Relaxed structures: amorphous C90B5N5 at 3.268 g/cm³

A learned potential made each cell by melting and quenching, and DFT then relaxed it at 0 K.

A cell of the glass, at a fixed density (5 B, 90 C and 5 N atoms), relaxed in r2SCAN+rVV10:
100
Lattice="8.4917 0 0 0 8.4917 0 0 0 8.4917" pbc="T T T"
C 3.572 2.515 0.212
C 1.718 6.348 0.247
N 1.123 1.452 0.271
C 2.131 4.793 0.315
C 6.768 1.228 0.406
C 5.722 4.347 0.388
B 3.117 7.237 0.365
C 4.168 6.055 0.637
C 5.405 0.891 0.793
C 2.216 2.284 0.927
C 8.102 4.812 0.907
N 0.05 3.432 1.131
C 4.342 3.608 1.116
C 3.424 4.914 1.166
C 1.539 3.68 1.251
C 0.396 0.762 1.44
C 6.697 5.143 1.363
C 6.456 6.702 1.37
C 0.064 7.771 1.363
C 1.132 6.767 1.627
C 7.533 1.36 1.697
B 5.021 6.626 1.715
C 3.014 8.474 1.839
C 5.437 0.496 2.033
C 2.475 1.447 2.141
C 0.521 5.493 2.143
C 7.885 2.72 2.253
C 7.365 7.553 2.371
C 1.625 4.446 2.535
C 4.393 3.198 2.61
C 2.092 7.524 2.595
N 4.296 0.037 2.725
C 6.764 0.478 2.697
C 1.121 1.148 2.739
C 3.002 5.135 2.708
C 6.712 4.883 2.844
N 5.638 2.692 3.074
C 6.865 3.466 3.118
C 4.473 7.065 3.088
C 3.297 2.139 3.168
C 0.371 2.352 3.298
C 3.038 6.618 3.301
C 8.082 5.513 3.354
C 4.112 4.393 3.45
C 1.267 8.4 3.488
C 1.212 3.609 3.691
C 4.12 1.041 3.831
C 7.738 6.927 3.776
B 5.518 5.097 3.896
C 5.39 1.899 4.209
C 6.693 1.041 4.251
C 2.432 2.934 4.331
C 5.194 6.534 4.321
C 0.217 4.548 4.43
C 0.428 7.76 4.469
C 7.97 2.093 4.574
C 7.466 3.619 4.633
C 3.662 3.835 4.747
C 6.579 6.986 4.826
C 2.942 7.112 4.787
C 3.673 0.196 4.999
C 1.851 1.896 5.255
C 6.366 4.578 5.329
C 1.482 6.929 5.3
C 6.389 8.382 5.305
C 0.559 1.546 5.432
C 4.73 2.858 5.358
C 4.066 6.405 5.485
C 0.919 5.456 5.618
C 3.54 5.006 5.837
C 4.984 0.013 5.873
C 0.184 0.211 5.885
C 2.868 1.135 5.941
C 6.849 5.974 6.038
C 5.589 3.824 6.337
C 2.129 4.947 6.262
C 3.936 2.127 6.38
C 7.253 0.296 6.478
C 1.237 7.822 6.591
C 8.321 5.758 6.721
C 4.632 7.289 6.662
C 5.107 1.228 6.781
C 6.505 1.525 6.836
C 2.459 0.104 6.917
C 4.349 4.439 6.986
C 5.825 6.426 7.295
C 3.405 3.223 7.382
N 0.614 3.575 7.358
C 2.015 4.081 7.407
C 0.635 6.846 7.616
C 6.574 3.697 7.74
C 8.093 4.577 7.679
C 3.566 8.105 7.683
C 7.095 2.309 7.888
C 4.967 5.376 8.028
C 7.142 8.452 7.992
B 0.166 2.5 8.219
B 4.298 1.016 8.286
C 6.648 7.124 8.403
C 8.118 7.489 8.455

A cell of the glass, at a fixed density (5 B, 90 C and 5 N atoms), relaxed in r2SCAN+rVV10:
100
Lattice="8.4917 0 0 0 8.4917 0 0 0 8.4917" pbc="T T T"
C 8.443 7.698 0.144
C 8.017 6.242 0.177
C 5.37 2.092 0.327
C 3.709 8.03 0.305
C 7.849 2.705 0.403
C 3.598 3.998 0.372
C 7.137 4.011 0.545
C 2.502 7.076 0.454
C 6.94 7.957 0.613
C 6.53 6.468 0.724
C 4.437 5.062 0.901
C 1.825 1.738 1.033
C 6.487 2.839 1.066
C 1.133 7.779 1.127
B 1.684 5.044 1.216
C 3.995 0.188 1.417
C 0.377 2.226 1.405
C 0.232 5.651 1.368
C 2.935 3.027 1.51
N 2.865 6.139 1.495
C 4.855 1.348 1.618
C 7.605 4.799 1.812
C 1.786 0.455 1.885
C 7.1 0.072 1.973
C 6.354 5.638 2.083
N 1.952 3.949 2.243
C 5.033 4.828 2.209
C 0.465 6.834 2.248
C 8.148 1.143 2.302
C 4.017 2.47 2.447
C 3.077 8.41 2.509
C 5.933 0.814 2.613
C 6.615 2.958 2.597
C 0.742 3.093 2.576
C 2.872 6.956 2.756
C 5.208 3.447 2.935
C 7.855 3.855 2.915
C 7.607 7.432 2.922
C 0.913 0.743 3.033
C 6.362 6.702 3.014
C 7.015 1.693 3.15
C 4.094 5.088 3.44
C 1.488 6.794 3.379
C 1.422 2.027 3.543
C 2.531 4.463 3.545
C 5.253 7.284 3.484
C 3.13 2.002 3.664
C 3.998 6.524 3.667
C 5.153 0.286 3.816
C 3.613 0.553 3.868
C 0.977 8.128 4.043
C 4.933 4.181 4.321
C 1.628 5.523 4.261
C 7.764 4.196 4.388
C 8.043 7.728 4.356
C 7.195 1.646 4.635
B 2.576 3.233 4.606
C 5.904 0.952 5.044
C 1.143 2.408 4.962
C 0.32 5.15 5.01
C 8.073 2.811 5.106
B 6.319 4.633 5.076
C 3.671 6.787 5.103
C 7.218 0.209 5.25
C 3.241 8.277 5.192
C 8.377 6.589 5.347
C 1.68 8.406 5.323
C 4.148 3.735 5.523
C 2.551 5.775 5.472
N 6.188 6.057 5.538
C 1.444 1.262 5.935
C 2.987 4.417 5.932
B 4.928 6.418 5.977
C 5.22 1.471 6.32
C 7.288 6.522 6.32
C 0.988 7.417 6.269
C 3.942 0.503 6.479
C 7.728 3.168 6.5
C 6.323 3.811 6.548
C 4.945 2.989 6.553
B 0.346 4.439 6.593
C 1.906 6.404 6.651
C 7.228 8.025 6.68
C 2.696 1.306 6.822
C 2.058 3.928 7.034
C 0.529 1.2 7.248
C 0.133 8.221 7.273
C 2.689 2.588 7.433
C 7.788 5.528 7.392
N 4.762 6.561 7.366
C 7.741 2.068 7.523
C 6.161 1.39 7.624
C 4.617 7.983 7.637
C 6.557 4.702 7.785
N 2.353 6.14 7.849
C 6.209 8.455 7.824
C 4.192 2.93 7.959
C 1.811 1.549 8.066
C 2.375 4.715 8.266
C 5.47 5.773 8.363

A cell of the glass, at a fixed density (5 B, 90 C and 5 N atoms), relaxed in r2SCAN+rVV10:
100
Lattice="8.4917 0 0 0 8.4917 0 0 0 8.4917" pbc="T T T"
C 5.417 7.007 0.018
C 5.054 4.576 0.127
B 0.782 5.523 0.128
C 1.816 1.675 0.175
C 0.652 3.908 0.283
C 7.927 6.326 0.306
C 1.973 3.176 0.357
C 6.316 3.896 0.425
C 8.207 7.875 0.37
C 7.208 1.654 0.488
C 6.872 0.213 0.553
C 5.903 2.47 0.68
C 3.422 1.591 0.778
C 2.99 5.15 0.771
C 1.927 5.984 1.087
C 2.066 7.518 1.159
C 4.281 4.931 1.384
N 4.002 0.451 1.516
C 1.008 1.312 1.458
C 5.89 6.844 1.543
C 0.734 8.244 1.501
C 8.157 2.05 1.618
C 8.393 3.602 1.556
C 7.108 4.434 1.639
C 7.334 5.98 1.619
C 2.923 2.676 1.692
C 6.279 8.336 1.97
C 5.383 2.358 2.099
C 3.107 8.092 2.241
C 4.119 3.469 2.276
C 4.852 6.04 2.313
C 5.085 0.861 2.388
C 1.959 1.881 2.561
B 1.325 5.498 2.59
C 0.646 4.035 2.824
C 8.393 6.362 2.785
C 0.189 7.868 2.862
C 7.605 1.687 3.005
C 3.796 6.901 3.036
C 7.327 0.08 3.098
C 6.361 2.651 3.149
C 6.677 4.124 3.069
C 2.453 0.599 3.316
C 1.325 2.881 3.495
B 5.456 5.109 3.514
C 2.575 6.036 3.497
C 4.265 4.15 3.667
C 7.938 4.295 3.873
C 1.296 8.289 3.986
C 4.904 1.022 4.125
C 0.166 2.069 4.073
C 8.09 5.764 4.181
C 3.105 4.84 4.263
C 3.397 1.226 4.366
C 5.684 2.314 4.444
C 1.925 6.894 4.549
C 6.898 8.05 4.543
C 2.234 3.611 4.594
C 4.494 7.207 4.601
C 4.618 3.278 4.83
C 0.586 0.87 4.92
C 8.03 3.098 4.949
C 5.488 6.04 4.87
C 5.443 8.392 4.943
C 3.287 2.603 5.021
C 0.862 5.841 5.049
C 6.948 6.508 4.979
C 7.898 0.206 5.513
C 6.772 2.508 5.517
C 3.155 7 5.501
C 1.453 4.293 5.696
C 3.399 5.538 5.824
C 2.831 1.503 5.891
C 5.192 4.067 5.953
C 1.305 1.609 6.115
C 0.542 3.226 6.109
C 4.846 5.441 6.192
C 0.466 6.367 6.286
B 7.099 1.269 6.379
C 6.319 3.579 6.403
C 7.483 6.482 6.438
C 5.767 0.396 6.532
C 8.379 7.695 6.479
C 3.528 0.574 6.775
C 2.345 4.931 6.766
N 3.114 7.761 6.795
N 1.439 6.014 7.311
C 4.711 0.975 7.455
C 0.865 1.194 7.529
N 8.342 3.342 7.524
C 7.058 4.12 7.55
C 7.014 5.765 7.612
C 7.958 1.864 7.671
C 5.364 5.798 7.696
C 0.578 8.223 7.67
B 1.995 7.458 7.853
N 4.192 3.574 7.955
C 5.718 8.319 7.964
C 2.879 4.109 8.096
C 4.572 2.187 8.359

A cell of the glass, at a fixed density (5 B, 90 C and 5 N atoms), relaxed in r2SCAN+rVV10:
100
Lattice="8.4917 0 0 0 8.4917 0 0 0 8.4917" pbc="T T T"
C 8.053 2.529 0.139
C 3.429 2.922 0.248
C 2.838 5.546 0.151
C 0.144 4.844 0.397
C 0.015 8.355 0.447
C 2.28 1.942 0.606
C 6.606 2.656 0.597
C 0.672 6.133 0.561
C 6.127 4.141 0.737
B 2.76 0.487 1.15
B 0.41 3.447 1.169
C 7.315 4.986 1.245
C 5.537 6.878 1.281
C 4.363 0.671 1.357
C 3.166 5.863 1.491
C 7.643 7.992 1.588
C 4.005 3.249 1.668
C 1.073 6.674 1.7
C 1.642 2.689 1.765
C 6.948 6.519 1.782
C 0.665 8.038 1.819
C 6.343 1.971 1.887
C 5.058 4.306 1.914
C 4.519 5.816 1.952
C 5.29 8.179 1.979
C 6.628 0.492 2.129
C 4.726 1.936 2.144
C 7.944 3.988 2.286
C 1.706 0.403 2.443
C 2.074 6.054 2.479
C 2.718 3.421 2.562
C 1.167 1.772 2.858
N 7.187 2.761 2.88
C 1.871 4.688 3.163
C 6.978 6.396 3.279
N 5.475 4.181 3.411
C 0.327 4.5 3.413
C 4.512 6.296 3.39
C 4.963 7.737 3.363
C 6.978 0.363 3.549
C 8.372 2.101 3.531
C 4.342 1.688 3.64
C 2.212 6.917 3.704
C 2.495 8.341 3.651
C 3.127 2.641 3.844
B 5.757 5.573 3.891
C 3.98 0.151 3.965
C 6.274 3.193 4
C 8.208 5.834 4.008
C 6.385 7.678 3.994
N 8.004 0.872 4.161
C 1.893 1.898 4.24
C 3.33 6.124 4.324
N 5.56 1.893 4.395
C 0.186 3.352 4.451
C 0.86 6.796 4.494
C 2.447 4.945 4.555
C 1.916 0.58 4.87
C 2.878 3.63 5.018
B 0.435 8.383 4.975
C 7.303 3.727 5.095
C 1.426 2.919 5.267
C 7.493 5.262 5.339
C 6.135 5.964 5.394
C 6.406 7.515 5.467
C 3.985 8.145 5.486
C 1.431 5.861 5.581
C 3.699 6.63 5.666
C 5.424 1.414 5.773
C 2.96 0.62 6.006
C 3.923 3.38 6.004
C 5.301 8.389 6.09
C 4.913 5.746 6.239
C 7.7 7.998 6.217
C 7.237 3.014 6.339
C 4.058 1.946 6.365
C 0.099 5.571 6.364
N 2.489 6.434 6.418
C 6.579 1.786 6.595
C 4.735 4.289 6.603
C 1.218 2.718 6.808
C 7.605 0.748 6.94
C 8.277 6.899 6.961
C 2.322 0.438 7.298
C 8.249 3.221 7.274
C 1.699 3.979 7.399
C 0.327 4.577 7.446
C 5.431 5.909 7.593
C 5.205 8.239 7.644
C 1.494 1.555 7.771
C 4.315 2.076 7.82
C 2.626 6.652 7.792
C 5.544 4.581 7.888
B 5.822 1.999 8.007
C 0.008 1.124 8.142
C 2.77 4.176 8.17
C 0.151 7.127 8.197
C 5.502 7.057 8.307
C 2.592 7.999 8.263
C 4.786 0.832 8.43

A cell of the glass, at a fixed density (5 B, 90 C and 5 N atoms), relaxed in r2SCAN+rVV10:
100
Lattice="8.4917 0 0 0 8.4917 0 0 0 8.4917" pbc="T T T"
C 0.1 1.87 0.076
C 0.609 6.161 0.068
N 2.994 5.446 0.21
C 0.165 4.726 0.282
N 5.239 4.894 0.347
C 4.928 0.775 0.429
C 1.448 3.823 0.357
C 1.387 2.393 0.652
C 3.786 1.771 0.781
C 7.206 2.001 0.782
C 5.528 7.947 0.992
C 7.034 8.093 1.135
C 1.207 8.27 1.077
C 6.846 3.412 1.211
C 2.354 4.71 1.262
C 7.678 4.645 1.402
C 0.749 6.857 1.364
C 7.065 0.954 1.804
C 4.995 4.713 1.827
C 7.099 5.76 1.975
C 7.821 7.032 1.964
C 4.947 7.139 2.001
C 1.731 2.064 2.11
C 3.277 1.844 2.213
C 1.62 5.791 2.158
C 1.432 0.543 2.304
C 5.844 3.501 2.283
C 3.587 4.735 2.333
C 3.636 7.328 2.254
C 5.691 5.914 2.508
B 2.977 0.239 2.598
C 3.008 6.118 2.76
C 7.739 1.29 3.024
C 6.219 1.121 3.117
C 1.016 2.915 3.12
C 5.423 2.382 3.199
N 0.794 5.254 3.193
C 0.339 0.337 3.301
C 8.25 2.544 3.393
C 8.116 7.523 3.374
C 3.916 2.499 3.45
C 3.763 3.984 3.666
C 6.195 3.569 3.758
N 5.855 0.037 4.014
C 1.274 4.155 3.968
C 5.518 5.852 4.147
B 0.433 6.366 4.074
C 3.312 0.278 4.191
C 2.978 6.05 4.26
C 5.174 4.399 4.39
C 7.019 7.823 4.422
C 7.502 3.153 4.511
C 2.107 8.198 4.518
C 2.68 4.556 4.555
C 0.935 0.566 4.708
B 3.202 1.742 4.707
C 1.862 6.873 4.688
C 4.537 8.135 4.688
C 4.335 6.579 4.781
N 1.639 1.786 5.087
C 6.644 6.491 5.064
C 0.276 3.828 5.18
C 8.062 6.079 5.337
C 8.165 0.055 5.496
C 6.847 2.32 5.616
C 5.059 4.048 5.8
C 1.03 2.733 5.998
C 3.726 1.483 6.137
C 2.66 4.53 6.098
C 0.055 4.921 6.142
C 1.514 6.924 6.144
C 4.456 0.143 6.15
C 0.065 7.249 6.212
C 7.513 1.171 6.267
C 5.765 2.973 6.273
C 4.472 6.312 6.311
C 5.951 6.698 6.484
C 4.094 4.869 6.614
C 1.551 5.476 6.56
C 2.136 3.329 6.815
C 5.692 8.163 6.93
B 0.046 2.079 6.998
C 3.793 7.487 7.09
C 3.091 2.268 7.239
C 6.752 0.55 7.353
C 6.918 6.04 7.401
C 2.341 7.439 7.353
B 7.494 4.62 7.603
C 5.522 2.773 7.717
C 8.048 6.917 7.657
C 1.957 6.059 7.908
C 4.031 4.574 8.118
C 4.831 7.991 8.123
C 1.873 0.113 8.248
C 4.092 2.944 8.165
C 7.667 8.206 8.247
C 6.102 1.543 8.291
C 2.512 1.492 8.42
C 6.245 3.899 8.39
C 0.408 0.42 8.485

A cell of the glass, at a fixed density (5 B, 90 C and 5 N atoms), relaxed in r2SCAN+rVV10:
100
Lattice="8.4917 0 0 0 8.4917 0 0 0 8.4917" pbc="T T T"
C 7.444 1.031 0.194
C 2.354 4.04 0.165
C 1.623 7.294 0.193
C 5.538 8.044 0.338
C 0.235 0.805 0.351
C 5.299 2.081 0.517
B 5.289 4.692 0.5
C 4.161 5.84 0.454
C 2.529 1.698 0.608
C 0.974 4.453 0.742
C 6.759 2.093 0.778
C 7.553 6.464 0.831
C 3.071 7.656 0.764
C 4.817 0.738 1.128
C 3.063 3.103 1.143
C 4.624 3.298 1.131
N 1.084 1.608 1.164
C 3.295 0.555 1.256
C 0.588 6.899 1.364
C 6.533 7.445 1.375
C 7.443 2.953 1.521
C 0.428 3.089 1.496
C 6.513 5.181 1.516
C 3.616 6.414 1.734
C 1.077 5.628 1.961
B 6.711 0.122 2.371
C 6.682 3.828 2.394
C 6.106 6.342 2.366
C 5.193 3.35 2.538
C 5.321 0.681 2.555
C 1.321 0.796 2.632
C 2.56 5.754 2.621
C 2.81 0.672 2.702
C 2.586 3.189 2.659
N 4.752 6.612 2.744
C 0.539 7.977 2.756
C 0.999 3.168 2.869
C 4.89 1.963 3.247
C 3.311 1.963 3.319
C 0.183 5.692 3.273
C 4.49 4.347 3.409
C 3.034 4.423 3.372
C 7.713 0.037 3.48
C 4.741 7.841 3.497
C 0.797 1.861 3.611
C 7.085 6.155 3.618
C 3.27 8.09 3.745
C 7.287 3.767 3.842
C 0.273 4.219 3.763
C 2.516 6.732 3.819
C 1.036 6.985 3.872
C 8.048 1.321 4.279
C 6.636 4.929 4.52
C 7.11 7.451 4.465
C 5.565 1.96 4.585
C 7.013 2.369 4.601
C 2.871 1.8 4.747
C 5.132 4.557 4.696
N 1.503 2.081 4.828
C 5.679 7.751 4.845
C 0.94 4.448 5.044
C 2.389 4.615 5.004
C 3.043 0.302 5.078
C 2.957 6.012 5.15
C 0.79 7.515 5.215
C 5.004 3.11 5.374
C 5.446 0.631 5.501
C 4.37 5.578 5.562
C 3.658 2.626 5.737
C 8.042 7.495 5.703
B 0.557 1.469 5.827
C 7.247 5.139 5.841
C 1.971 8.103 5.901
C 5.222 6.707 6.018
C 4.107 0.353 6.138
C 0.098 4.836 6.109
C 7.004 2.383 6.224
C 2.982 3.805 6.242
C 2.674 6.897 6.425
C 6.19 1.106 6.727
N 5.74 3.208 6.723
N 8.241 2.45 6.75
C 4.121 7.454 6.831
C 1.464 0.642 6.872
C 3.824 1.645 6.891
B 0.568 3.537 6.937
C 3.974 4.79 6.865
C 6.394 5.718 6.881
C 7.868 7.678 7.235
C 2.044 3.26 7.338
C 5.444 4.551 7.402
C 5.171 2.013 7.482
C 2.449 1.744 7.568
B 0.488 5.393 7.647
C 1.948 6.192 7.631
C 6.725 0.142 7.758
C 7.614 6.291 7.835
C 0.759 8.33 7.909
C 3.092 5.256 8.085
C 4.314 7.274 8.322
